Relaxed point defects in Cu4GeP8 (I41/a)

Each is one defect in a periodic cell, named by the atoms that it adds and removes. Nearby atoms may have rearranged, and its site needn't be the most stable one. Unless it was free, the lattice is the bulk crystal's, which may come from another functional.

P in place of one Ge atom (Cu24Ge5P49, charge -3), loosely relaxed in r2SCAN+rVV10:
78
Lattice="6.108 -6.108 -8.5457 -6.108 -6.108 -8.5457 6.108 6.108 -8.5457" pbc="T T T"
P 7.227 -4.474 -23.338
Cu 6.247 -5.649 -21.632
P 3.297 -7.293 -20.792
P 4.69 -4.215 -20.695
Cu 2.521 -2.964 -20.326
Cu 2.436 -8.953 -19.583
P 4.226 -5.863 -19.361
Ge 6.112 -3.068 -19.267
P 2.803 -4.969 -17.918
P 9.413 -1.112 -17.918
P 7.233 -4.48 -17.796
P 4.99 -1.63 -17.83
P 1.312 -8.191 -17.737
Cu 3.604 -3.182 -16.791
Cu 8.623 -2.909 -16.787
P 1.803 -6.455 -16.606
P 10.345 0.298 -16.468
P 1.46 -1.911 -16.399
Cu 6.228 -5.551 -16.023
Cu 5.935 -0.578 -16.019
P -0.631 -9.651 -15.537
Cu 0.156 -5.528 -15.377
Cu -0.095 -0.555 -15.337
P 3.272 -7.264 -15.107
P 8.803 1.15 -15.089
P -1.032 -7.587 -14.975
P 4.658 -4.162 -14.982
P 7.514 -1.968 -14.988
P 4.202 0.29 -14.851
Cu 2.493 -2.912 -14.604
Cu 2.583 -9.046 -13.912
P 4.214 -5.849 -13.672
P 7.934 -0.295 -13.67
P 1.125 -4.484 -13.578
P -1.112 -1.611 -13.554
Ge 6.096 -3.073 -13.531
P 4.682 1.952 -13.524
P 3.32 -1.184 -13.407
Cu -0.122 -6.632 -13.134
Cu 6.213 0.544 -12.466
P 1.433 -8.057 -12.166
P 2.804 -4.919 -12.229
P 7.231 -4.474 -12.078
Ge 0.004 -3.063 -12.114
P 4.994 -1.622 -12.09
P -1.88 -5.819 -11.987
P 1.895 -0.305 -11.955
Cu 3.646 2.96 -11.719
Cu 3.654 -3.215 -11.015
P 1.86 -6.376 -10.841
P -1.468 -4.138 -10.669
P 7.255 1.609 -10.714
P 4.994 4.542 -10.682
P -2.781 -7.325 -10.61
P 1.471 -1.982 -10.64
P 2.8 1.203 -10.569
Cu 6.233 -5.522 -10.286
Cu 5.986 -0.617 -10.275
Cu 0.083 -5.569 -9.677
Cu -0.109 -0.58 -9.667
Ge 6.126 3.064 -9.278
P -4.176 -6.347 -9.172
P 4.8 -4.068 -9.146
P 4.224 0.266 -9.146
Cu -2.518 -3.11 -8.895
Cu 2.551 -2.954 -8.828
P 1.063 -4.52 -7.897
P -1.134 -1.571 -7.858
P 4.672 1.954 -7.842
P -3.331 -4.856 -7.715
P 3.337 -1.174 -7.675
Ge -0.009 -3.037 -6.438
P 1.861 -0.256 -6.276
Cu 3.616 2.93 -6.046
Cu 3.651 -3.221 -5.412
P 1.436 -1.944 -4.98
P 2.781 1.196 -4.866
Cu -0.134 -0.545 -3.947

P in place of one Ge atom (Cu64Ge15P129, charge +1), relaxed in r2SCAN+rVV10:
208
Lattice="12.216 0 -11.3942 0 -12.216 -11.3942 0 12.216 -11.3942" pbc="T T T"
Cu 12.085 -0.566 -32.423
P 11.1 -1.617 -30.642
P 9.428 -1.175 -29.327
P 10.779 1.946 -29.193
P 10.335 0.264 -27.896
P 10.783 -4.166 -27.757
P 7.223 1.623 -27.791
Cu 5.976 -0.554 -27.392
Cu 12.082 -0.56 -26.726
P 8.895 1.179 -26.474
P 7.541 -1.94 -26.366
P 11.095 4.494 -26.32
P 4.229 0.27 -26.216
Cu 9.712 -3.18 -25.971
Cu 9.707 2.931 -25.3
P 7.982 -0.269 -25.054
Ge 6.108 -3.055 -24.922
P 11.095 -1.623 -24.943
P 4.669 1.941 -24.903
P 7.542 4.171 -24.903
P 8.897 -4.93 -24.798
Cu 12.073 -6.696 -24.539
Cu 12.087 5.553 -24.538
Cu 6.234 0.552 -23.877
P 9.422 -1.177 -23.628
P 7.227 -4.489 -23.481
Ge 12.213 -3.056 -23.502
P 4.988 -1.62 -23.481
P 10.78 1.942 -23.518
P 10.34 -5.836 -23.375
P 1.875 -0.274 -23.375
P 10.34 6.379 -23.366
Cu 3.598 2.929 -23.125
Cu 8.607 3.183 -23.113
Cu 3.612 -3.185 -22.454
Cu 8.603 -2.924 -22.455
P 10.336 0.269 -22.209
P 10.776 -4.171 -22.054
P 1.439 -1.939 -22.054
P 7.217 1.619 -22.095
P 4.985 4.491 -22.102
P 10.781 8.055 -22.058
P 9.441 -7.3 -21.97
P 2.773 1.189 -21.97
P 9.427 4.933 -21.943
Cu 6.264 -5.564 -21.692
Cu 5.952 -0.546 -21.692
Cu 6.24 6.671 -21.702
Cu 12.082 -0.561 -21.036
P 8.893 -11.043 -20.776
P 8.893 1.178 -20.784
P 3.323 4.933 -20.776
P 11.146 -7.788 -20.681
P 4.688 -4.177 -20.672
P 7.527 -1.933 -20.672
P 1.071 1.68 -20.679
Ge 6.105 3.057 -20.657
P 11.1 4.489 -20.631
P 8.014 -6.397 -20.514
P 4.201 0.287 -20.515
P 7.983 5.843 -20.523
Cu 9.704 -3.177 -20.27
Cu 2.512 -2.934 -20.27
Cu 9.712 9.038 -20.271
Cu 9.744 -9.309 -19.617
Cu 9.706 2.931 -19.614
Cu 2.475 3.199 -19.617
P 4.236 -5.845 -19.359
P 7.979 -0.264 -19.359
P 4.233 6.377 -19.355
P 11.095 -1.62 -19.25
P 7.549 -8.059 -19.203
P 1.119 -4.49 -19.25
Ge 6.108 -3.055 -19.221
P 4.663 1.951 -19.206
P 7.539 4.171 -19.213
Ge 6.108 9.161 -19.223
P 8.9 -4.932 -19.094
P 3.315 -1.178 -19.094
P 8.897 7.286 -19.098
Cu 12.084 -6.706 -18.861
Cu 0.131 0.598 -18.863
Cu 12.087 5.553 -18.849
Cu 5.979 -6.672 -18.18
Cu 6.234 0.563 -18.181
Cu 5.978 5.551 -18.179
P 2.792 -4.933 -17.935
P 9.422 -1.177 -17.934
P 2.787 7.281 -17.933
P 7.223 -4.494 -17.781
Ge 0.002 -3.054 -17.81
Ge 12.213 -3.054 -17.81
P 4.992 -1.615 -17.782
P 10.773 1.938 -17.83
P 1.436 4.16 -17.8
P 7.225 7.728 -17.782
P 10.339 -5.85 -17.682
P 1.875 -0.259 -17.683
P 10.341 6.378 -17.675
Cu 3.608 -9.294 -17.425
Cu 8.62 -9.039 -17.426
Cu 3.596 2.929 -17.425
Cu 8.608 3.184 -17.425
Cu 3.601 -3.177 -16.763
Cu 8.614 -2.932 -16.763
Cu 3.606 9.031 -16.762
Cu 8.609 9.291 -16.762
P 1.873 -6.376 -16.513
P 10.342 0.267 -16.514
P 1.88 5.841 -16.502
P 4.98 -7.737 -16.392
P 10.788 -4.177 -16.368
P 1.428 -1.932 -16.368
P 7.234 1.626 -16.392
Ge 0 3.053 -16.353
P 4.991 4.482 -16.397
P 9.422 4.934 -16.256
P 9.425 -7.288 -16.247
P 2.79 1.178 -16.247
Cu 6.23 -5.559 -15.999
Cu 5.985 -0.55 -15.999
Cu 6.24 6.66 -15.999
Cu 0.125 -5.562 -15.332
Cu 12.09 -0.549 -15.333
Cu 0.133 6.665 -15.332
P 3.307 -7.283 -15.076
P 8.908 1.174 -15.076
P 3.32 4.927 -15.08
Ge 6.106 -9.16 -14.951
P 4.668 -4.167 -14.974
P 7.547 -1.943 -14.974
Ge 6.109 3.052 -14.952
P 11.106 4.489 -14.957
P 4.675 8.045 -14.972
P 1.121 1.612 -14.926
P 7.984 -6.373 -14.823
P 4.232 0.265 -14.823
P 7.986 5.837 -14.822
Cu 9.719 -3.179 -14.575
Cu 2.497 -2.931 -14.574
Cu 2.505 9.285 -14.577
Cu 2.459 -9.03 -13.905
Cu 9.755 2.922 -13.903
Cu 2.509 3.176 -13.906
P 4.231 -5.843 -13.666
P 7.984 -0.267 -13.665
P 4.234 6.374 -13.66
P 1.106 -4.496 -13.557
P 11.109 -1.613 -13.557
Ge 6.108 -3.055 -13.531
P 4.674 1.936 -13.509
P 7.547 4.166 -13.51
P 1.12 7.728 -13.549
P 8.902 -4.928 -13.4
P 3.313 -1.181 -13.4
P 3.318 11.036 -13.403
Cu 0.129 0.553 -13.144
Cu 5.98 -6.657 -12.486
Cu 6.235 0.548 -12.486
Cu 5.982 5.553 -12.483
P 2.768 -4.962 -12.243
P 9.447 -1.148 -12.243
P 2.793 7.283 -12.234
P 1.38 -8.098 -12.07
P 7.233 -4.474 -12.083
P 4.982 -1.634 -12.084
P 10.837 1.987 -12.071
P 1.436 4.164 -12.124
Ge 0.002 9.163 -12.109
P 1.875 -0.272 -11.971
Cu 3.609 2.923 -11.719
Cu 8.615 3.177 -11.73
Cu 3.592 -3.207 -11.069
Cu 8.623 -2.902 -11.069
P 1.862 -6.391 -10.788
P 10.354 0.28 -10.788
P 1.88 5.836 -10.814
P 0 -9.164 -10.678
P 1.434 -1.948 -10.664
P 7.23 1.615 -10.707
Ge 0 3.053 -10.678
P 4.998 4.487 -10.701
P 2.788 1.173 -10.549
Cu 5.975 -0.563 -10.307
Cu 0.127 -5.551 -9.634
Cu 0.134 6.667 -9.642
P 3.322 4.929 -9.389
P 4.673 -4.17 -9.274
P 7.543 -1.94 -9.274
Ge 6.11 3.051 -9.261
P 1.116 1.618 -9.235
P 4.232 0.264 -9.128
Cu 2.505 -2.933 -8.877
Cu 2.509 3.177 -8.22
P 7.982 -0.271 -7.96
P 1.115 -4.492 -7.854
P 4.676 1.936 -7.818
P 3.318 -1.18 -7.704
Cu 0.129 0.554 -7.454
Cu 6.237 0.555 -6.784
P 4.99 -1.621 -6.388
P 1.443 4.168 -6.436
P 1.875 -0.271 -6.281
P 1.432 -1.943 -4.968
Ge 0 3.053 -5.006
P 2.793 1.173 -4.861
P 1.11 1.618 -3.562
Cu 0.142 0.584 -1.752

Ge in place of one P atom (Cu64Ge17P127, charge -1), relaxed in r2SCAN+rVV10:
208
Lattice="12.216 0 -11.3942 0 -12.216 -11.3942 0 12.216 -11.3942" pbc="T T T"
Cu 12.085 -0.549 -32.43
P 11.098 -1.614 -30.648
P 9.427 -1.17 -29.332
P 10.778 1.949 -29.217
P 10.336 0.275 -27.91
P 10.784 -4.162 -27.76
P 7.221 1.628 -27.797
Ge 12.213 3.057 -27.766
Cu 5.976 -0.552 -27.398
Cu 12.08 -0.554 -26.734
P 8.894 1.183 -26.484
P 7.544 -1.934 -26.371
P 11.094 4.49 -26.326
P 4.232 0.276 -26.22
Cu 9.714 -3.177 -25.972
Cu 9.704 2.932 -25.304
P 7.983 -0.26 -25.061
Ge 6.106 -3.049 -24.928
P 11.099 -1.617 -24.945
P 4.665 1.947 -24.906
P 7.528 4.171 -24.901
P 8.897 -4.929 -24.802
Cu 12.083 -6.658 -24.546
Cu 12.08 5.555 -24.543
Cu 6.237 0.563 -23.883
P 9.42 -1.171 -23.638
P 7.223 -4.478 -23.487
P 4.991 -1.615 -23.484
P 10.78 1.942 -23.521
P 10.337 -5.831 -23.378
P 1.879 -0.254 -23.371
P 10.334 6.382 -23.37
Cu 3.583 2.954 -23.129
Cu 8.607 3.186 -23.119
Cu 3.606 -3.179 -22.464
Cu 8.613 -2.92 -22.457
P 10.339 0.267 -22.211
P 10.725 -4.127 -22.094
P 1.436 -1.931 -22.065
P 7.229 1.62 -22.095
P 4.971 4.495 -22.071
P 10.781 8.054 -22.061
P 9.422 -7.282 -21.957
P 2.789 1.199 -21.948
P 9.423 4.937 -21.946
Cu 6.238 -5.545 -21.703
Cu 5.972 -0.547 -21.7
Cu 6.228 6.654 -21.702
Cu 12.084 -0.558 -21.036
Cu 12.158 -5.474 -20.928
P 8.894 -11.04 -20.782
P 8.903 1.178 -20.784
P 4.671 -4.164 -20.674
P 7.534 -1.934 -20.679
Ge 6.109 3.059 -20.663
P 3.329 4.927 -20.719
P 11.088 -7.735 -20.643
P 1.109 1.633 -20.642
P 11.099 4.491 -20.636
P 7.986 -6.372 -20.53
P 4.227 0.28 -20.53
P 7.979 5.844 -20.521
Cu 9.716 -3.171 -20.26
Cu 2.503 -2.921 -20.279
Cu 9.71 9.041 -20.276
Cu 9.707 -9.285 -19.612
Cu 9.713 2.931 -19.611
Cu 2.517 3.157 -19.59
P 4.229 -5.836 -19.363
P 7.99 -0.269 -19.365
P 1.115 -4.482 -19.254
P 4.258 6.366 -19.331
P 7.541 -8.042 -19.215
Ge 6.109 -3.051 -19.23
P 11.108 -1.615 -19.241
P 4.688 1.935 -19.206
P 7.547 4.167 -19.214
Ge 6.107 9.157 -19.227
P 8.903 -4.931 -19.105
P 3.319 -1.167 -19.11
P 8.901 7.289 -19.101
Cu 0.13 0.574 -18.854
Cu 12.084 5.553 -18.85
Cu 12.071 -6.704 -18.827
Cu 5.975 -6.662 -18.189
Cu 6.248 0.554 -18.187
Cu 6.002 5.553 -18.166
P 2.787 -4.927 -17.939
P 9.429 -1.174 -17.938
P 2.783 7.279 -17.94
P 7.232 -4.486 -17.794
Ge 0 -3.046 -17.811
P 4.994 -1.608 -17.797
P 10.786 1.946 -17.825
P 1.437 4.155 -17.819
P 7.238 7.74 -17.779
P 10.338 -5.839 -17.666
P 1.879 -0.253 -17.686
P 10.34 6.382 -17.676
Cu 3.608 -9.287 -17.424
Cu 8.607 -9.027 -17.424
Cu 3.621 2.922 -17.412
Cu 8.611 3.186 -17.424
Cu 3.607 -3.171 -16.787
Cu 8.611 -2.922 -16.766
Cu 3.598 9.032 -16.767
Cu 8.618 9.299 -16.763
P 1.878 -6.371 -16.51
P 10.34 0.273 -16.518
P 1.873 5.836 -16.516
P 4.988 -7.722 -16.402
P 10.78 -4.162 -16.358
P 1.437 -1.922 -16.378
P 7.227 1.623 -16.403
P 4.997 4.491 -16.4
P 9.427 4.935 -16.255
P 9.419 -7.279 -16.242
P 2.789 1.182 -16.247
Cu 6.253 -5.55 -16.017
Cu 5.979 -0.551 -16.005
Cu 6.244 6.676 -15.997
Cu 0.137 -5.538 -15.333
Cu 12.079 -0.552 -15.337
Cu 0.131 6.665 -15.337
P 3.319 -7.274 -15.082
P 8.902 1.183 -15.091
P 3.32 4.932 -15.09
Ge 6.1 -9.159 -14.958
P 4.699 -4.155 -15.016
P 7.545 -1.934 -14.978
Ge 6.109 3.056 -14.96
P 4.671 8.054 -14.978
P 1.115 1.621 -14.932
P 11.098 4.501 -14.935
P 7.978 -6.376 -14.818
P 4.233 0.272 -14.827
P 7.985 5.843 -14.826
Cu 9.706 -3.181 -14.575
Cu 2.516 -2.892 -14.608
Cu 2.506 9.293 -14.574
Cu 2.489 -9.04 -13.938
Cu 9.714 2.933 -13.915
Cu 2.505 3.184 -13.914
P 4.227 -5.804 -13.681
P 7.988 -0.262 -13.667
P 4.231 6.38 -13.669
P 1.142 -4.445 -13.584
P 11.094 -1.619 -13.554
P 1.116 7.732 -13.554
Ge 6.107 -3.05 -13.54
P 4.677 1.944 -13.516
P 7.54 4.172 -13.516
P 8.887 -4.928 -13.398
P 3.326 -1.169 -13.402
P 3.318 11.046 -13.402
Cu 0.132 0.556 -13.149
Cu 5.946 -6.67 -12.489
Cu 6.245 0.561 -12.488
Cu 5.977 5.56 -12.488
P 2.829 -4.891 -12.273
P 1.418 -8.082 -12.166
P 9.418 -1.18 -12.24
P 2.789 7.288 -12.242
P 7.214 -4.484 -12.085
Ge 0.007 -3.057 -12.119
P 5.011 -1.596 -12.103
P 10.764 1.931 -12.121
P 1.433 4.169 -12.128
Ge 0 9.168 -12.113
P 1.877 -0.274 -11.974
Cu 3.607 2.925 -11.727
Cu 8.607 3.184 -11.73
Cu 3.644 -3.152 -11.076
Cu 8.603 -2.926 -11.068
P 10.33 0.262 -10.815
P 1.876 5.842 -10.818
Ge 0.007 -9.158 -10.715
Ge 1.758 -6.281 -10.75
P 1.434 -1.943 -10.661
P 7.225 1.626 -10.704
Ge -0.001 3.055 -10.682
P 4.99 4.491 -10.707
P 2.79 1.175 -10.556
Cu 5.98 -0.549 -10.302
Cu 0.131 6.669 -9.642
P 3.317 4.935 -9.392
P 4.668 -4.177 -9.266
P 7.54 -1.94 -9.277
Ge 6.107 3.058 -9.263
P 1.118 1.623 -9.241
P 4.231 0.27 -9.129
Cu 2.524 -2.939 -8.89
Cu 2.502 3.187 -8.216
P 7.979 -0.267 -7.966
P 1.108 -4.467 -7.856
P 4.671 1.943 -7.819
P 3.321 -1.182 -7.709
Cu 0.137 0.562 -7.455
Cu 6.235 0.557 -6.789
Ge 0.011 -3.046 -6.398
P 4.991 -1.623 -6.391
P 1.434 4.173 -6.427
P 1.883 -0.268 -6.284
P 1.436 -1.926 -4.958
Ge -0.001 3.061 -4.98
P 2.789 1.18 -4.862
P 1.112 1.608 -3.556
Cu 0.125 0.561 -1.757

One Cu vacancy (Cu63Ge16P128, charge -1), relaxed in r2SCAN+rVV10:
207
Lattice="12.216 0 -11.3942 0 -12.216 -11.3942 0 12.216 -11.3942" pbc="T T T"
Cu 12.134 -0.47 -32.277
P 11.072 -1.713 -30.721
P 9.471 -1.179 -29.362
Ge 12.213 -3.042 -29.219
P 10.717 2.017 -29.201
P 10.377 0.294 -27.976
P 10.792 -4.167 -27.761
P 7.239 1.62 -27.802
Ge 12.199 3.053 -27.783
Cu 5.983 -0.549 -27.398
Cu 12.089 -0.547 -26.759
P 8.928 1.16 -26.509
P 7.547 -1.941 -26.373
P 11.106 4.501 -26.329
P 4.238 0.269 -26.215
Cu 9.714 -3.181 -25.979
Cu 9.719 2.921 -25.324
P 7.989 -0.262 -25.07
P 11.103 -1.611 -24.965
Ge 6.112 -3.052 -24.927
P 4.686 1.944 -24.911
P 7.548 4.17 -24.912
P 8.901 -4.928 -24.798
Cu 12.088 -6.666 -24.545
Cu 12.085 5.559 -24.542
Cu 6.245 0.552 -23.883
P 9.43 -1.175 -23.646
P 7.229 -4.486 -23.482
P 4.996 -1.621 -23.481
P 10.786 1.941 -23.528
P 10.341 -5.837 -23.373
P 1.886 -0.259 -23.361
P 10.337 6.379 -23.369
Cu 3.619 2.937 -23.131
Cu 8.617 3.183 -23.128
Cu 3.597 -3.172 -22.455
Cu 8.614 -2.919 -22.465
P 10.343 0.268 -22.219
P 10.787 -4.162 -22.067
P 7.23 1.621 -22.103
P 4.992 4.49 -22.091
P 10.782 8.043 -22.054
P 1.425 -1.912 -22.033
P 2.792 1.203 -21.952
P 9.438 -7.284 -21.946
P 9.426 4.93 -21.946
Cu 6.246 -5.551 -21.695
Cu 5.981 -0.555 -21.7
Cu 6.234 6.656 -21.699
Cu 12.085 -0.558 -21.037
P 8.908 -11.051 -20.784
P 8.903 1.175 -20.79
P 3.309 4.915 -20.78
P 4.675 -4.164 -20.674
P 7.545 -1.94 -20.673
Ge 6.104 3.045 -20.657
P 11.116 -7.726 -20.643
P 1.111 1.549 -20.617
P 11.099 4.485 -20.633
P 7.99 -6.38 -20.518
P 4.227 0.267 -20.533
P 7.972 5.823 -20.516
Cu 9.714 -3.181 -20.277
Cu 2.503 -2.918 -20.263
Cu 9.688 8.972 -20.273
Cu 9.724 -9.292 -19.645
Cu 9.714 2.923 -19.609
Cu 2.477 3.152 -19.608
P 4.235 -5.837 -19.363
P 7.987 -0.267 -19.364
P 4.225 6.366 -19.359
P 7.551 -8.046 -19.199
P 1.121 -4.493 -19.248
Ge 6.103 -3.046 -19.226
P 11.101 -1.619 -19.25
P 4.677 1.932 -19.213
P 7.536 4.153 -19.208
Ge 6.106 9.158 -19.223
P 8.899 -4.928 -19.099
P 3.296 -1.15 -19.091
P 8.88 7.257 -19.095
Cu 12.082 -6.662 -18.849
Cu 12.085 5.548 -18.847
Cu 5.98 -6.657 -18.188
Cu 6.242 0.553 -18.183
Cu 5.972 5.545 -18.182
P 2.794 -4.931 -17.939
P 9.428 -1.175 -17.937
P 2.791 7.283 -17.932
P 7.226 -4.479 -17.786
P 4.982 -1.61 -17.792
P 10.784 1.939 -17.82
P 1.43 4.166 -17.823
P 7.224 7.731 -17.775
P 10.338 -5.837 -17.67
P 1.812 -0.216 -17.711
P 10.341 6.376 -17.671
Cu 3.612 -9.292 -17.425
Cu 8.655 -9.04 -17.415
Cu 3.606 2.92 -17.425
Cu 8.612 3.18 -17.42
Cu 3.603 -3.178 -16.769
Cu 8.611 -2.92 -16.758
Cu 3.607 9.033 -16.76
Cu 8.623 9.307 -16.776
P 1.885 -6.378 -16.515
P 10.341 0.266 -16.509
P 1.876 5.838 -16.511
P 5.001 -7.731 -16.406
P 10.782 -4.162 -16.361
P 1.449 -1.919 -16.399
P 7.228 1.618 -16.396
P 4.99 4.482 -16.397
P 2.79 1.153 -16.271
P 9.422 -7.274 -16.237
P 9.428 4.93 -16.249
Cu 6.244 -5.549 -16.003
Cu 5.978 -0.557 -16.001
Cu 6.239 6.656 -16.001
Cu 0.138 -5.553 -15.34
Cu 12.086 -0.559 -15.331
Cu 0.137 6.677 -15.331
P 3.327 -7.287 -15.092
P 8.901 1.174 -15.08
P 3.317 4.93 -15.085
Ge 6.123 -9.167 -14.965
P 4.675 -4.165 -14.979
P 7.547 -1.937 -14.966
Ge 6.11 3.052 -14.954
P 4.676 8.045 -14.973
P 1.128 1.635 -14.948
P 11.101 4.485 -14.934
P 7.992 -6.364 -14.819
P 4.227 0.271 -14.829
P 7.987 5.836 -14.821
Cu 9.716 -3.178 -14.569
Cu 2.496 -2.918 -14.591
Cu 2.506 9.292 -14.571
Cu 2.509 -9.032 -13.917
Cu 9.726 2.918 -13.902
Cu 2.507 3.182 -13.91
P 4.236 -5.839 -13.669
P 7.99 -0.267 -13.652
P 4.231 6.376 -13.661
P 1.122 -4.486 -13.557
Ge 6.107 -3.054 -13.529
P 11.101 -1.621 -13.542
P 4.675 1.938 -13.513
P 7.546 4.166 -13.508
P 1.116 7.739 -13.539
P 8.896 -4.926 -13.394
P 3.317 -1.175 -13.409
P 3.318 11.042 -13.393
Cu 0.139 0.564 -13.173
Cu 5.978 -6.666 -12.488
Cu 6.238 0.554 -12.482
Cu 5.98 5.555 -12.484
P 2.793 -4.932 -12.242
P 9.439 -1.165 -12.217
P 2.793 7.289 -12.234
P 1.438 -8.05 -12.127
P 7.222 -4.484 -12.081
Ge 0 -3.048 -12.124
P 4.988 -1.619 -12.09
P 10.794 1.938 -12.101
P 1.437 4.171 -12.127
Ge 0.007 9.176 -12.087
P 1.877 -0.266 -11.983
Cu 3.61 2.926 -11.724
Cu 8.619 3.18 -11.719
Cu 3.608 -3.183 -11.066
Cu 8.61 -2.921 -11.067
P 1.881 -6.379 -10.818
P 10.379 0.259 -10.784
P 1.882 5.839 -10.813
Ge 0.036 -9.186 -10.658
P 1.435 -1.939 -10.672
P 7.233 1.616 -10.7
Ge 0.001 3.055 -10.685
P 4.998 4.485 -10.701
P 2.792 1.176 -10.556
Cu 5.979 -0.561 -10.304
Cu 0.137 -5.547 -9.643
Cu 0.137 6.661 -9.639
P 3.325 4.931 -9.388
P 4.671 -4.176 -9.274
P 7.541 -1.949 -9.276
Ge 6.121 3.055 -9.256
P 1.119 1.621 -9.242
P 4.234 0.268 -9.129
Cu 2.505 -2.927 -8.881
Cu 2.508 3.18 -8.217
P 7.999 -0.278 -7.965
P 1.119 -4.487 -7.854
P 4.68 1.938 -7.818
P 3.321 -1.177 -7.705
Cu 0.136 0.558 -7.456
Cu 6.252 0.554 -6.793
Ge 0.002 -3.053 -6.413
P 4.992 -1.62 -6.388
P 1.437 4.165 -6.428
P 1.881 -0.267 -6.277
P 1.437 -1.94 -4.968
Ge 0.004 3.053 -4.982
P 2.795 1.177 -4.853
P 1.12 1.619 -3.54
Cu 0.138 0.559 -1.751
